Relaxed structures from a DFT study of one Kr atom in hydrogenated amorphous silicon carbonitride (SiCN:H) with 39% H (modelled as Si36N22C28H54)

They can include metastable forms, forms that only their symmetry keeps from distorting, and reference structures, such as a clean host or a free molecule. Many lattices were held, and may come from another functional. Learned potentials proposed many of the starting structures, and made any amorphous part.

A cell of the film with one added Kr (28 C, 54 H, 1 Kr, 22 N and 36 Si atoms), relaxed in r2SCAN+rVV10:
141
Lattice="11.5256 -0.1591 -0.205 -0.1579 11.5632 0.3042 -0.2046 0.3051 11.4798" pbc="T T T"
H 11.468 3.365 0.074
C 5.988 3.765 0.239
C 0.601 6.905 0.239
H 10.495 8.964 0.239
Si 0.415 8.781 0.309
Si 5.997 1.913 0.354
C 5.495 7.546 0.354
H 8.159 0.989 0.521
H 5.009 4.149 0.555
Si 10.808 5.617 0.745
H 5.273 6.528 0.71
H 1.58 6.655 0.664
H 6.745 4.223 0.887
C 11.433 3.857 1.055
N 2.227 2.077 1.536
H 10.617 3.356 1.601
N 5.688 10.325 1.572
N 1.232 9.443 1.72
Si 2.933 9.677 1.703
H 2.548 4.615 1.756
Si 5.593 8.605 1.936
N 5.671 1.44 1.964
H 9.003 6.153 1.981
Si 1.514 3.609 2.144
H 7.844 8.374 2.059
N 10.006 6.215 2.163
H 9.977 9.072 2.183
H 5.063 2.164 2.346
H 3.569 7.357 2.294
N 3.35 11.162 2.568
H 1.479 6.326 2.651
C 3.866 8.339 2.708
N 7.09 8.325 2.747
Si 5.088 11.397 2.742
Si 2.481 0.877 2.809
H 7.574 5.34 2.803
H 0.022 0.507 2.864
H 4.65 4.795 3.06
C 10.457 8.924 3.157
H 6.709 2.742 3.278
Si 0.621 9.739 3.331
H 8.288 0.944 3.407
H 9.048 3.487 3.647
Si 10.269 7.117 3.616
C 0.727 11.607 3.673
H 9.893 9.542 3.851
Si 1.487 5.82 4.043
N 3.33 1.743 4.096
C 1.213 3.929 4.086
Si 7.899 5.507 4.247
C 6.252 2.865 4.259
H 0.73 0.203 4.448
Si 5.253 4.422 4.371
Si 3.114 8.208 4.449
Si 7.598 8.536 4.378
Si 7.629 0.131 4.465
N 1.455 8.769 4.514
C 5.649 11.311 4.469
Si 5.011 1.437 4.632
C 9.043 3.959 4.648
C 8.73 7.1 4.651
C -0.026 6.412 4.947
N 2.863 6.488 4.858
N 8.201 10.131 4.862
Si 10.988 4.396 4.96
N 6.325 5.637 4.981
Si 2.547 2.988 5.152
N 6.2 8.383 5.33
H 9.035 10.134 5.443
Si 7.662 2.876 5.536
C 4.018 4.068 5.684
H 9.068 7.003 5.69
Si 5.409 9.876 5.711
N 7.768 1.13 5.943
Si 0.709 7.927 5.887
C 3.742 9.212 5.904
H 9.976 8.833 6.036
H 2.98 9.984 5.983
Si 6.037 6.882 6.152
H 11.334 3.91 6.309
Si 3.359 5.629 6.321
H 2.335 11.413 6.303
C 4.877 1.391 6.414
C 10.926 8.779 6.556
Si 3.173 0.758 6.947
H 0.988 1.946 6.917
C 2.039 2.267 6.896
Si 6.449 0.692 7.049
Si 5.046 3.165 6.963
N 4.525 6.717 6.968
H -0.22 9.95 6.952
C 6.879 3.644 7.063
H 7.023 4.722 7.107
H 7.113 6.808 7.179
N 1.86 7.779 7.243
Si 3.576 8.123 7.392
C 6.059 10.441 7.356
H 10.71 8.324 7.532
N 2.329 5.043 7.604
H 6.952 9.86 7.627
H 7.257 3.231 7.998
H 1.348 7.658 8.114
H 1.906 5.732 8.211
Si 2.562 3.463 8.304
H 9.234 0.166 8.374
N 4.256 3.093 8.506
N 6.361 1.29 8.692
Kr 10.087 3.055 8.702
Si 4.892 10.286 8.791
N 4.126 8.717 8.934
C 3.45 11.559 8.88
Si 4.654 1.532 9.165
H 0.945 8.942 9.442
H -0.166 10.292 9.625
C 8.842 11.47 9.717
H 8.937 10.384 9.82
Si 7.271 0.426 9.884
H 9.639 5.616 9.943
H 9.758 0.373 10.05
C 0.71 9.805 10.072
C 2.077 3.484 10.155
Si 2.188 10.939 10.227
H 0.997 3.598 10.301
C 5.968 10.54 10.297
H 2.529 4.444 10.465
N 1.653 0.729 10.733
H 5.953 4.401 10.688
H 0.46 6.919 10.658
H 2.881 7.268 10.659
Si 3.874 8.371 10.655
H 6.423 9.624 10.674
C 9.245 5.855 10.936
H 8.755 6.836 10.863
H 0.666 0.678 10.962
C 4.389 1.39 10.973
H 8.474 5.111 11.166
N 7.256 1.455 11.278
Si 2.567 2.049 11.334
H 6.26 7.763 11.328
C 3.259 9.975 11.404
Si 4.736 11.075 11.548

A cell of the film with one added Kr (28 C, 54 H, 1 Kr, 22 N and 36 Si atoms), relaxed in r2SCAN+rVV10:
141
Lattice="11.5256 -0.1591 -0.205 -0.1579 11.5632 0.3042 -0.2046 0.3051 11.4798" pbc="T T T"
H 11.47 3.357 0.105
C 5.866 3.804 0.25
C 0.611 6.89 0.243
H 10.505 8.94 0.234
Si 5.923 1.953 0.348
C 5.526 7.56 0.349
Si 0.429 8.766 0.315
H 8.102 1.142 0.489
H 4.878 4.165 0.568
H 5.321 6.538 0.702
H 1.59 6.632 0.663
Si 10.818 5.605 0.752
Kr 10.387 0.402 0.904
H 6.612 4.274 0.903
C 11.44 3.855 1.083
N 2.184 2.041 1.542
H 10.618 3.369 1.631
N 5.698 10.338 1.568
N 1.24 9.439 1.726
Si 2.943 9.671 1.703
H 2.563 4.571 1.792
Si 5.61 8.616 1.933
N 5.646 1.456 1.962
H 9.005 6.17 1.974
H 7.862 8.411 2.063
Si 1.508 3.584 2.17
N 10.008 6.222 2.157
H 10.013 9.036 2.167
H 3.594 7.349 2.282
H 5.038 2.17 2.366
N 3.356 11.153 2.57
H 1.481 6.299 2.658
C 3.883 8.332 2.703
N 7.107 8.343 2.747
Si 5.091 11.405 2.74
Si 2.488 0.863 2.825
H 7.579 5.342 2.803
H 4.651 4.796 3.069
C 10.469 8.916 3.156
H 6.717 2.748 3.278
Si 0.638 9.722 3.346
H 0.054 0.539 3.426
H 8.29 0.952 3.412
H 9.05 3.486 3.648
Si 10.277 7.109 3.621
H 9.884 9.543 3.824
C 0.832 11.548 3.85
N 3.35 1.759 4.082
C 1.21 3.912 4.11
Si 1.489 5.803 4.053
Si 7.903 5.507 4.247
C 6.261 2.869 4.26
Si 5.258 4.422 4.378
Si 3.129 8.185 4.444
Si 7.609 8.54 4.381
Si 7.634 0.135 4.469
N 1.468 8.724 4.505
C 5.656 11.315 4.465
Si 5.021 1.445 4.628
C 9.045 3.956 4.649
C 8.737 7.1 4.653
N 2.873 6.468 4.858
N 8.212 10.136 4.863
H 1.015 11.51 4.934
Si 10.983 4.383 4.987
N 6.331 5.638 4.982
C -0.024 6.394 4.958
Si 2.558 2.981 5.156
N 6.209 8.385 5.331
H 9.05 10.143 5.438
Si 7.665 2.879 5.54
C 4.028 4.063 5.694
H 9.073 7.002 5.693
Si 5.412 9.877 5.705
N 7.767 1.133 5.947
Si 0.723 7.908 5.889
C 3.75 9.2 5.897
H 10.004 8.844 6.009
H 2.981 9.965 5.973
Si 6.045 6.883 6.154
Si 3.366 5.621 6.326
H 2.371 11.393 6.303
C 4.876 1.395 6.408
H 11.283 3.898 6.356
C 10.944 8.777 6.545
Si 3.184 0.751 6.945
H 0.987 1.923 6.888
C 2.037 2.247 6.884
H -0.191 9.942 6.946
Si 6.441 0.697 7.044
Si 5.05 3.163 6.978
N 4.533 6.711 6.971
C 6.889 3.647 7.073
H 7.026 4.726 7.102
H 7.121 6.811 7.181
N 1.874 7.77 7.247
C 6.063 10.444 7.35
Si 3.59 8.119 7.394
H 10.708 8.323 7.516
N 2.32 5.033 7.594
H 6.957 9.864 7.613
H 7.29 3.246 8.004
H 1.361 7.663 8.12
H 1.864 5.719 8.179
Si 2.536 3.45 8.291
N 4.228 3.093 8.509
H 8.802 11.304 8.574
N 6.317 1.31 8.677
Si 4.911 10.289 8.792
N 4.148 8.716 8.934
C 3.454 11.545 8.874
Si 4.621 1.531 9.164
H 9.621 1.015 9.301
H 0.947 8.901 9.449
H -0.153 10.259 9.619
C 8.826 11.687 9.601
Si 7.255 0.498 9.87
H 9.669 5.333 10.001
C 1.974 3.434 10.125
C 0.722 9.772 10.069
H 0.876 3.434 10.204
Si 2.197 10.913 10.215
H 9.292 10.918 10.227
C 5.995 10.571 10.295
H 2.304 4.432 10.466
N 1.634 0.69 10.712
H 5.826 4.451 10.701
H 8.844 6.74 10.685
H 0.465 6.91 10.659
H 2.911 7.259 10.665
Si 3.898 8.368 10.656
H 6.461 9.666 10.686
H 0.624 0.686 10.792
C 9.273 5.76 10.931
C 4.342 1.391 10.971
N 7.188 1.54 11.252
Si 2.514 2.021 11.326
H 8.454 5.109 11.258
H 6.293 7.795 11.323
C 3.274 9.97 11.402
Si 4.742 11.085 11.545

A cell of the film with one added Kr (28 C, 54 H, 1 Kr, 22 N and 36 Si atoms), relaxed in r2SCAN+rVV10:
141
Lattice="11.5256 -0.1591 -0.205 -0.1579 11.5632 0.3042 -0.2046 0.3051 11.4798" pbc="T T T"
H 10.519 9.048 0.228
H -0.001 3.522 0.301
C 5.888 3.822 0.258
C 5.549 7.583 0.334
Si 0.413 8.776 0.289
Si 5.947 1.971 0.365
H 8.155 1.142 0.506
H 1.486 6.589 0.504
H 4.893 4.178 0.558
H 5.354 6.557 0.682
Si 10.764 5.556 0.76
H 6.623 4.301 0.916
C -0.044 4.001 1.289
N 2.245 2.079 1.53
H 10.68 3.311 1.625
N 5.714 10.359 1.563
N 1.263 9.405 1.694
Si 2.961 9.672 1.685
H 2.594 4.612 1.79
Si 5.631 8.636 1.923
N 5.624 1.473 1.969
H 8.99 6.144 2.008
H 7.882 8.423 2.062
Si 1.553 3.609 2.162
N 9.997 6.202 2.172
H 10.005 9.055 2.154
H 4.98 2.171 2.344
H 3.625 7.356 2.278
H 1.483 6.326 2.635
N 3.359 11.153 2.565
C 3.908 8.344 2.69
N 7.123 8.359 2.743
Si 5.093 11.414 2.738
H 0.035 0.499 2.831
Si 2.493 0.874 2.799
H 7.579 5.362 2.793
H 4.651 4.802 3.051
C 10.478 8.918 3.132
H 6.712 2.759 3.264
Si 0.646 9.728 3.299
H 8.301 0.967 3.4
H 9.06 3.512 3.635
Si 10.281 7.119 3.613
C 0.737 11.598 3.642
H 9.914 9.549 3.816
Si 1.501 5.83 4.034
N 3.339 1.752 4.085
C 1.23 3.94 4.099
C 6.264 2.884 4.249
Si 7.906 5.527 4.237
H 0.73 0.183 4.416
Si 5.26 4.436 4.36
Si 3.147 8.215 4.428
Si 7.623 8.561 4.378
Si 7.647 0.153 4.461
N 1.489 8.771 4.482
C 5.668 11.33 4.46
Si 5.026 1.457 4.621
C 9.052 3.98 4.637
C 8.744 7.116 4.651
N 2.882 6.498 4.841
C -0.008 6.424 4.946
N 8.228 10.155 4.857
Si 10.995 4.41 4.973
N 6.327 5.659 4.957
Si 2.562 2.997 5.149
N 6.225 8.407 5.331
H 9.077 10.164 5.415
Si 7.673 2.899 5.526
C 4.031 4.082 5.679
H 9.078 7.012 5.692
Si 5.427 9.899 5.702
N 7.779 1.156 5.937
Si 0.742 7.95 5.861
C 3.763 9.225 5.887
H 9.997 8.829 6.041
H 2.997 9.993 5.961
Si 6.047 6.897 6.136
H 11.297 3.923 6.34
Si 3.37 5.644 6.31
H 2.356 11.42 6.291
C 4.884 1.415 6.403
C 10.982 8.856 6.493
H -0.181 10.05 6.752
Si 3.187 0.768 6.936
H 0.996 1.949 6.893
C 2.046 2.271 6.881
Si 6.456 0.724 7.04
Si 5.058 3.187 6.963
N 4.538 6.732 6.957
C 6.896 3.671 7.055
H 7.031 4.751 7.081
H 7.124 6.795 7.152
N 1.884 7.801 7.227
C 6.073 10.474 7.344
Si 3.601 8.143 7.382
H 10.857 8.509 7.522
N 2.329 5.057 7.583
H 6.972 9.901 7.602
H 7.297 3.275 7.989
H 1.365 7.677 8.093
H 1.878 5.743 8.173
Si 2.552 3.474 8.282
N 4.246 3.12 8.498
N 6.345 1.338 8.677
H 9.012 11.368 8.736
Si 4.927 10.315 8.789
N 4.165 8.737 8.925
C 3.465 11.572 8.871
Si 4.644 1.56 9.156
Kr 8.634 8.325 9.212
C 9.062 0.283 9.412
H 9.57 1.255 9.369
H 1.015 8.914 9.442
H -0.123 10.245 9.583
Si 7.282 0.537 9.883
H 9.471 5.349 10.039
C 1.996 3.453 10.113
C 0.751 9.778 10.056
H 0.899 3.448 10.195
Si 2.211 10.938 10.218
C 6.023 10.604 10.29
H 2.324 4.451 10.456
H 9.416 11.217 10.455
H 0.257 6.945 10.574
Si 3.915 8.392 10.647
N 1.651 0.708 10.736
H 5.863 4.461 10.709
H 2.915 7.291 10.672
H 6.473 9.698 10.696
H 0.647 0.686 10.878
C 4.374 1.417 10.963
C 9.137 5.48 11.075
H 8.355 6.245 11.076
N 7.217 1.55 11.289
Si 2.546 2.047 11.318
H 6.314 7.831 11.303
H 8.667 4.535 11.376
C 3.301 9.994 11.39
Si 4.765 11.113 11.538
C 0.279 7.191 11.649

A cell of the film with one added Kr (28 C, 54 H, 1 Kr, 22 N and 36 Si atoms), relaxed in r2SCAN+rVV10:
141
Lattice="11.5256 -0.1591 -0.205 -0.1579 11.5632 0.3042 -0.2046 0.3051 11.4798" pbc="T T T"
C 0.593 6.873 0.222
H 10.492 8.927 0.242
H -0.049 3.491 0.302
C 5.894 3.791 0.275
Si 0.413 8.749 0.311
Si 5.938 1.94 0.38
C 5.494 7.549 0.354
H 8.139 1.097 0.522
H 4.906 4.158 0.588
H 1.574 6.612 0.634
Si 10.805 5.58 0.735
H 5.278 6.528 0.706
H 6.638 4.26 0.929
C 11.439 3.832 1.075
N 2.222 2.063 1.537
H 10.625 3.332 1.626
N 5.68 10.327 1.579
N 1.229 9.409 1.722
Si 2.927 9.662 1.703
H 2.554 4.593 1.773
Si 5.585 8.604 1.938
N 5.611 1.446 1.983
H 8.99 6.148 1.956
N 9.994 6.21 2.134
H 7.835 8.35 2.05
Si 1.518 3.59 2.158
H 9.963 9.071 2.186
H 3.568 7.345 2.303
H 4.971 2.147 2.358
H 1.497 6.303 2.643
N 3.336 11.143 2.575
C 3.859 8.331 2.713
N 7.083 8.314 2.741
Si 5.068 11.39 2.75
Si 2.474 0.865 2.811
H 7.566 5.329 2.795
H 0.011 0.5 2.89
H 4.642 4.809 3.065
C 10.453 8.909 3.152
H 6.691 2.74 3.268
Si 0.616 9.723 3.33
H 8.277 0.941 3.406
H 9.042 3.48 3.629
Si 10.266 7.099 3.597
C 0.727 11.59 3.669
H 9.899 9.517 3.861
Si 1.492 5.801 4.037
N 3.327 1.738 4.096
C 1.219 3.911 4.099
Si 7.898 5.5 4.237
C 6.243 2.869 4.252
H 0.762 0.168 4.446
Si 5.253 4.429 4.37
Si 7.595 8.529 4.368
Si 7.614 0.126 4.462
Si 3.101 8.207 4.457
N 1.434 8.761 4.535
C 5.639 11.306 4.472
Si 5.009 1.438 4.634
C 9.04 3.945 4.632
C 8.73 7.092 4.635
C -0.028 6.383 4.923
N 2.856 6.485 4.862
N 8.193 10.126 4.85
Si 10.982 4.377 4.964
N 6.33 5.638 4.979
Si 2.564 2.99 5.158
N 6.199 8.384 5.326
H 9.059 10.136 5.38
Si 7.653 2.876 5.524
C 4.03 4.075 5.689
H 9.071 6.997 5.672
Si 5.406 9.873 5.713
N 7.731 1.134 5.932
Si 0.701 7.877 5.893
C 3.737 9.214 5.906
H 2.976 9.988 5.988
Si 6.043 6.884 6.15
H 9.98 8.853 6.134
H 11.284 3.904 6.338
Si 3.365 5.633 6.325
H 2.317 11.423 6.314
C 4.868 1.396 6.419
Kr 10.703 0.359 6.456
C 10.869 8.54 6.672
H 1.02 2.04 6.94
C 2.075 2.298 6.904
Si 3.166 0.765 6.955
Si 5.057 3.17 6.974
N 4.533 6.722 6.966
Si 6.436 0.693 7.052
C 6.896 3.645 7.062
H 7.037 4.724 7.101
H 7.122 6.812 7.174
N 1.869 7.763 7.244
H 10.529 7.796 7.409
Si 3.581 8.125 7.394
H -0.247 9.542 7.433
C 6.055 10.441 7.359
N 2.342 5.055 7.616
H 6.951 9.863 7.626
H 7.296 3.233 7.989
H 1.359 7.649 8.118
H 1.935 5.749 8.227
Si 2.583 3.478 8.309
N 4.273 3.111 8.524
N 6.35 1.297 8.693
Si 4.898 10.292 8.799
N 4.13 8.721 8.937
C 3.447 11.56 8.885
H 8.973 10.92 9.044
Si 4.646 1.539 9.171
H 9.591 0.99 9.27
H 0.919 8.928 9.437
H -0.176 10.285 9.653
C 8.871 11.654 9.849
Si 7.254 0.477 9.915
H 9.663 5.291 9.987
C 2.016 3.453 10.135
C 0.705 9.787 10.078
H 0.919 3.469 10.211
Si 2.183 10.927 10.229
C 5.982 10.559 10.307
H 2.361 4.443 10.484
H 0.441 6.9 10.636
N 1.633 0.707 10.736
H 5.859 4.433 10.726
H 8.833 6.701 10.659
H 2.881 7.266 10.656
Si 3.874 8.37 10.655
H 6.438 9.647 10.694
H 9.332 11.219 10.745
H 0.634 0.675 10.913
C 9.263 5.723 10.912
C 4.363 1.391 10.976
H 8.445 5.072 11.241
N 7.202 1.51 11.305
Si 2.538 2.034 11.329
H 6.262 7.775 11.331
C 3.26 9.972 11.405
Si 4.732 11.079 11.553

A cell of the film with one added Kr (28 C, 54 H, 1 Kr, 22 N and 36 Si atoms), relaxed in r2SCAN+rVV10:
141
Lattice="11.5422 -0.4428 -0.017 -0.4551 11.1188 -0.7802 -0.0184 -0.7588 11.5805" pbc="T T T"
H 0.409 0.951 -0.061
Si 1.498 5.252 0.023
Si 5.456 7.429 -0.037
Si 2.526 2.32 0.08
N 11.325 4.271 0.106
H 2.978 7.936 0.197
Si 4.741 4.525 0.26
H 4.441 0.861 0.367
N 5.613 3.07 0.572
H 6.052 8.649 0.568
H 1.507 6.562 0.734
Si 11.207 2.685 0.82
C 2.808 4.094 0.814
H 3 0.027 0.932
H 9.773 2.297 0.923
C 3.535 0.984 0.97
H 10.694 10.471 0.984
Si 7.706 5.462 1.096
C 5.79 5.927 1.066
H 8.413 7.744 1.418
H 1.359 0.017 1.832
Si 6.238 3.111 2.147
H 9.6 6.661 2.075
C 8.519 6.853 2.055
N 7.766 4 2.152
H 4.493 9.247 2.171
H 0.086 10.265 2.35
C 0.461 -0.007 2.442
C 0.438 3.161 2.502
Si 2.174 3.849 2.592
H 6.941 9.099 2.568
H 2.878 10.292 2.607
Si 4.042 1.331 2.728
H 9.392 1.074 2.896
N 5.878 1.595 2.919
Si 5.505 5.802 2.96
H -0.164 3.845 3.111
N 5.173 4.116 3.082
H 10.368 4.997 3.145
H 1.216 5.891 3.179
N 6.607 8.497 3.321
Si 0.119 1.564 3.403
N 3.115 2.667 3.436
N 1.989 5.333 3.55
N 4.319 6.99 3.528
Si 4.887 8.63 3.45
N 9.964 1.061 3.743
Si 7.772 7.28 3.724
N 3.562 0.077 3.779
Si 8.121 4.399 3.877
H -0.042 7.567 4.026
H 7.208 10.384 4.015
C 9.897 4.995 4.136
H 10.518 9.67 4.113
C 6.878 5.786 4.287
Si 4.303 3.392 4.437
Si 3.113 6.222 4.516
Si 6.518 1.617 4.583
H 0.844 1.614 4.686
H 10.392 4.207 4.72
N 9.015 7.682 4.829
N 4.254 9.56 4.794
Si 10.391 6.644 4.894
C 7.881 2.912 4.965
C -0.428 10.266 5.029
C 7.578 0.244 5.246
Si 9.056 1.368 5.163
H 9.062 8.594 5.261
H 0.044 9.323 5.312
Si 4.054 0.101 5.415
C 4.075 4.928 5.432
C 4.964 1.888 5.523
H 0.851 -0.177 5.556
N 2.549 7.395 5.73
Si 5.796 5.652 5.866
H 6.362 8.057 5.945
Si 3.943 8.455 6.142
H 11.179 1.64 6.212
H 1.031 4.51 6.198
H 7.233 0.102 6.278
C 5.564 7.464 6.416
H 3.006 0.169 6.463
H 7.888 9.721 6.544
C 10.222 1.257 6.618
C 11.01 6.654 6.668
Si 7.884 3.466 6.779
Si 1.327 6.86 6.931
H 10.721 7.663 7.008
Si 3.286 4.752 7.063
C 1.476 5.033 7.054
Si 10.702 -0.454 7.213
Si 5.177 2.675 7.189
C 8.736 9.873 7.218
N 9.503 3.955 7.269
C 6.297 4.334 7.27
H 7.775 2.141 7.471
H 5.723 7.559 7.493
H 4.468 10.348 7.564
N 3.624 3.2 7.707
H 8.956 8.922 7.716
C 3.742 9.527 7.656
H 2.749 9.964 7.777
Si 9.998 5.529 7.854
H 7.949 6.764 7.891
H 1.415 -0.315 7.998
Si 10.128 2.453 8.026
H 5.7 1.726 8.212
N 4.07 5.818 8.248
C 0.508 -0.031 8.548
N 8.68 6.396 8.496
N 1.817 7.345 8.545
H -0.159 10.27 8.472
N 0.26 2.867 8.628
H 3.978 8.969 8.564
Si 0.8 4.498 8.713
H 8.85 -0.544 8.772
Si 5.521 5.075 8.921
H 1.425 8.178 8.97
H 3.446 0.936 9.334
Si 3.372 3.327 9.41
C 10.901 5.041 9.36
H 6.253 7.339 9.389
Si 0.952 1.506 9.49
Si 2.928 6.335 9.451
H 8.221 2.393 9.722
C 9.315 2.359 9.703
C 2.809 1.665 9.84
C 2.149 4.68 9.893
H -0.235 6.356 9.907
C 6.357 6.392 9.946
N 4.859 3.922 10.103
Si 8.175 6.221 10.15
H 9.636 1.446 10.221
Si 10.006 3.921 10.568
H 3.857 8.236 10.709
H 8.749 7.374 10.901
C 3.689 7.173 10.958
N 8.539 4.762 11.108
C 0.642 1.249 11.359
H 6.091 1.92 11.359
Kr 7.491 -0.699 11.461

A cell of the film with one added Kr (28 C, 54 H, 1 Kr, 22 N and 36 Si atoms), relaxed in r2SCAN+rVV10:
141
Lattice="11.5422 -0.4428 -0.017 -0.4551 11.1188 -0.7802 -0.0184 -0.7588 11.5805" pbc="T T T"
Kr 0.207 9.003 -0.242
Si 5.453 7.423 -0.065
H 0.413 0.932 -0.035
Si 1.503 5.228 0
Si 2.536 2.302 0.064
N 11.328 4.254 0.088
Si 4.748 4.514 0.234
H 2.975 7.875 0.185
H 4.458 0.842 0.341
H 6.046 8.658 0.518
N 5.629 3.065 0.551
H 1.531 6.52 0.734
Si 11.217 2.676 0.823
C 2.824 4.079 0.784
H 3.015 0.011 0.912
C 3.554 0.968 0.945
H 9.785 2.279 0.938
C 5.792 5.924 1.045
Si 7.709 5.465 1.086
H 8.419 7.746 1.409
H 1.442 0.283 1.976
C 8.522 6.855 2.047
H 11.268 -0.541 2.094
Si 6.243 3.112 2.13
N 7.769 4.002 2.144
H 9.602 6.66 2.07
H 4.489 9.231 2.153
C 0.446 3.242 2.5
H 6.933 9.077 2.531
Si 2.197 3.867 2.562
H 2.893 10.293 2.579
H 0.394 10.473 2.574
C 0.622 0.179 2.678
Si 4.057 1.326 2.701
H 9.483 1.279 2.925
N 5.886 1.596 2.896
Si 5.504 5.799 2.942
H -0.141 3.997 3.031
N 5.17 4.113 3.061
H 10.342 5.016 3.134
H 1.237 5.9 3.148
N 6.605 8.492 3.299
N 3.113 2.658 3.404
Si 4.887 8.626 3.436
Si 0.171 1.747 3.55
N 2.01 5.345 3.52
N 4.325 6.987 3.518
Si 7.766 7.277 3.714
N 3.601 0.07 3.756
N 10.005 1.182 3.798
Si 8.113 4.397 3.874
H 7.242 10.406 3.905
H -0.061 7.578 4.016
C 9.885 4.999 4.131
H 10.462 9.732 4.113
C 6.871 5.782 4.274
Si 4.299 3.382 4.415
Si 3.12 6.22 4.502
Si 6.514 1.612 4.563
H 10.393 4.208 4.7
N 8.998 7.681 4.831
N 4.253 9.55 4.783
H 0.831 1.923 4.863
Si 10.378 6.646 4.888
C 7.86 2.913 4.963
C 11.055 9.855 5.019
C 7.578 0.231 5.197
Si 9.036 1.381 5.186
H 9.06 8.606 5.231
H 0.019 9.357 5.264
Si 4.056 0.093 5.397
C 4.072 4.915 5.413
C 4.959 1.876 5.504
H 0.769 -0.104 5.596
N 2.543 7.384 5.71
Si 5.788 5.643 5.852
H 6.352 8.046 5.934
Si 3.934 8.445 6.128
H 7.224 0.013 6.213
H 1.027 4.485 6.168
H 11.129 1.588 6.263
H 2.991 0.157 6.429
C 5.553 7.454 6.404
H 7.841 9.673 6.593
C 10.163 1.223 6.663
C 11.004 6.637 6.654
Si 7.864 3.454 6.773
Si 1.321 6.836 6.907
Si 3.279 4.732 7.041
C 1.467 5.007 7.028
H 10.724 7.644 7.008
Si 5.168 2.661 7.171
Si 10.643 -0.483 7.255
N 9.485 3.929 7.26
C 6.283 4.325 7.256
C 8.691 9.821 7.265
H 7.742 2.127 7.461
H 5.713 7.548 7.482
C 3.722 9.519 7.639
H 4.446 10.342 7.55
N 3.613 3.18 7.685
H 8.93 8.862 7.736
Si 9.99 5.503 7.834
H 2.727 9.954 7.751
H 7.957 6.76 7.876
H 1.366 -0.356 8.003
Si 10.1 2.435 8.043
H 5.687 1.709 8.192
N 4.061 5.797 8.225
N 8.68 6.378 8.482
N 1.814 7.321 8.513
H -0.186 10.24 8.502
C 0.47 -0.066 8.57
N 0.242 2.832 8.624
H 3.953 8.964 8.551
Si 0.79 4.461 8.685
H 8.807 -0.618 8.84
Si 5.512 5.058 8.899
H 1.468 8.186 8.91
H 3.429 0.915 9.31
C 10.894 4.998 9.327
Si 3.363 3.306 9.389
Si 2.919 6.314 9.426
H 6.246 7.32 9.362
Si 0.936 1.477 9.492
H 8.197 2.4 9.733
C 9.291 2.351 9.718
C 2.797 1.644 9.821
C 2.139 4.66 9.866
H -0.22 6.306 9.852
C 6.347 6.373 9.92
N 4.853 3.903 10.079
Si 8.162 6.214 10.131
H 9.601 1.434 10.236
Si 10.003 3.909 10.56
H 3.816 8.216 10.711
C 3.678 7.145 10.941
H 8.697 7.388 10.878
N 8.546 4.769 11.1
H 6.107 1.906 11.343
C 0.649 1.228 11.372
